Relaxed structures: Pnnm PtGe2(010) on P4/mmm CoPt(001)

2 cells of PtGe2(010) on 5 of CoPt(001), with [001] along [120]; the film is strained by +3.8% and +1.7% in the plane and −2.1% along its normal. The learned potential PET-MAD placed the film on the substrate, for up to three pairs of terminations. DFT then relaxed up to 6 Å on each side of the interface, with the rest of the substrate held and the rest of the film rigid, and the same atoms of each slab alone.

The interface (20 Co, 16 Ge and 28 Pt atoms), relaxed in r2SCAN+rVV10:
64
Lattice="2.6719 5.3438 0 -5.3438 2.6719 0 0 0 38.4" pbc="T T F"
Pt -1.336 1.336 6.778
Pt -4.008 4.008 6.778
Pt -1.336 4.008 6.778
Pt 1.336 4.008 6.778
Pt -1.336 6.68 6.778
Co 0 0 8.634
Co -2.672 2.672 8.634
Co 0 2.672 8.634
Co -2.672 5.344 8.634
Co 0 5.344 8.634
Pt -1.336 1.336 10.489
Pt -4.008 4.008 10.489
Pt -1.336 4.008 10.489
Pt 1.336 4.008 10.489
Pt -1.336 6.68 10.489
Co 0 0 12.345
Co -2.672 2.672 12.345
Co 0 2.672 12.345
Co -2.672 5.344 12.345
Co 0 5.344 12.345
Pt -1.336 1.336 14.2
Pt -4.008 4.008 14.2
Pt -1.336 4.008 14.2
Pt 1.336 4.008 14.2
Pt -1.336 6.68 14.2
Co -2.667 2.664 16.046
Co -0.012 2.689 16.031
Co 0 5.343 16.05
Co -2.662 5.366 16.046
Co -2.666 8.002 16.049
Pt -1.325 1.349 17.901
Pt -4.014 4.016 17.855
Pt -1.326 4.013 17.921
Pt 1.321 4.014 17.879
Pt -1.316 6.686 17.904
Co -2.701 5.357 19.646
Co -0.026 0.056 19.705
Co -2.659 2.667 19.686
Co 0.009 2.666 19.8
Co 0.067 5.297 19.822
Ge -1.498 6.723 21.231
Ge -3.102 4.076 21.55
Pt 1.337 3.823 21.84
Pt -0.183 1.17 22.079
Ge -1.059 3.357 22.799
Ge 0.199 5.915 22.811
Ge -3.158 6.077 24.231
Ge -4.503 3.389 24.331
Pt -2.053 3.852 25.068
Pt -0.757 6.506 25.054
Ge -1.016 1.644 25.792
Ge 0.36 4.311 25.771
Ge -3.037 4.332 27.32
Ge -1.701 7.004 27.32
Pt -0.083 1.185 28.09
Pt 1.253 3.857 28.09
Ge -1.168 3.398 28.755
Ge 0.168 6.069 28.755
Ge -4.446 3.367 30.392
Ge -3.11 6.039 30.392
Pt -2.042 3.835 31.028
Pt -0.706 6.507 31.028
Ge -1.042 1.667 31.664
Ge 0.294 4.338 31.664

The strained slab of Pnnm PtGe2(010) alone (16 Ge and 8 Pt atoms), relaxed in r2SCAN+rVV10:
24
Lattice="2.6719 5.3438 0 -5.3438 2.6719 0 0 0 24" pbc="T T F"
Ge -1.769 7.039 6.73
Ge -3.096 4.368 7.301
Pt -0.118 1.112 7.658
Pt 1.289 3.937 7.661
Ge 0.093 6.112 8.203
Ge -1.074 3.353 8.261
Ge -4.508 3.371 9.886
Ge -3.148 6.091 9.886
Pt -2.102 3.868 10.519
Pt -0.745 6.529 10.568
Ge -1.024 1.66 11.304
Ge 0.311 4.331 11.304
Ge -3.042 4.338 12.84
Ge -1.706 7.01 12.84
Pt -0.088 1.192 13.611
Pt 1.248 3.864 13.611
Ge -1.174 3.404 14.275
Ge 0.162 6.076 14.275
Ge -4.451 3.374 15.913
Ge -3.115 6.046 15.913
Pt -2.047 3.842 16.549
Pt -0.712 6.513 16.549
Ge -1.048 1.673 17.184
Ge 0.288 4.345 17.184

The interface (20 Co, 16 Ge and 28 Pt atoms), relaxed in r2SCAN+rVV10:
64
Lattice="2.6719 5.3438 0 -5.3438 2.6719 0 0 0 38.4" pbc="T T F"
Co 0 0 6.628
Co -2.672 2.672 6.628
Co 0 2.672 6.628
Co -2.672 5.344 6.628
Co 0 5.344 6.628
Pt -1.336 1.336 8.483
Pt -4.008 4.008 8.483
Pt -1.336 4.008 8.483
Pt 1.336 4.008 8.483
Pt -1.336 6.68 8.483
Co 0 0 10.339
Co -2.672 2.672 10.339
Co 0 2.672 10.339
Co -2.672 5.344 10.339
Co 0 5.344 10.339
Pt -1.336 1.336 12.194
Pt -4.008 4.008 12.194
Pt -1.336 4.008 12.194
Pt 1.336 4.008 12.194
Pt -1.336 6.68 12.194
Co 0 0 14.05
Co -2.672 2.672 14.05
Co 0 2.672 14.05
Co -2.672 5.344 14.05
Co 0 5.344 14.05
Pt -1.343 1.345 15.871
Pt -4.013 4.01 15.903
Pt -1.342 4.017 15.912
Pt 1.326 4.014 15.876
Pt -1.345 6.682 15.915
Co -2.655 2.636 17.754
Co -0.014 2.673 17.756
Co -2.744 5.378 17.77
Co 0.062 5.378 17.793
Co 2.606 5.37 17.763
Pt -4.055 4.04 19.535
Pt -1.349 4.013 19.504
Pt -1.366 6.696 19.543
Pt 1.302 4.024 19.646
Pt -1.326 1.334 19.688
Ge -2.796 2.79 21.311
Ge -1.578 5.381 21.606
Pt -2.604 7.825 22.069
Pt -3.98 5.146 22.203
Ge -1.003 1.968 22.886
Ge 0.385 4.655 22.927
Ge -1.734 7.399 24.374
Ge -3.064 4.723 24.454
Pt -2 2.498 25.153
Pt -0.619 5.174 25.182
Ge 0.414 2.967 25.906
Ge 1.784 5.647 25.89
Ge -2.947 2.99 27.435
Ge -1.611 5.662 27.435
Pt -4.001 5.187 28.206
Pt -2.665 7.859 28.206
Ge -1.079 2.056 28.87
Ge 0.257 4.728 28.87
Ge -3.02 4.697 30.508
Ge -1.684 7.369 30.508
Pt -1.952 2.493 31.144
Pt -0.616 5.165 31.144
Ge 0.383 2.997 31.779
Ge 1.719 5.668 31.779
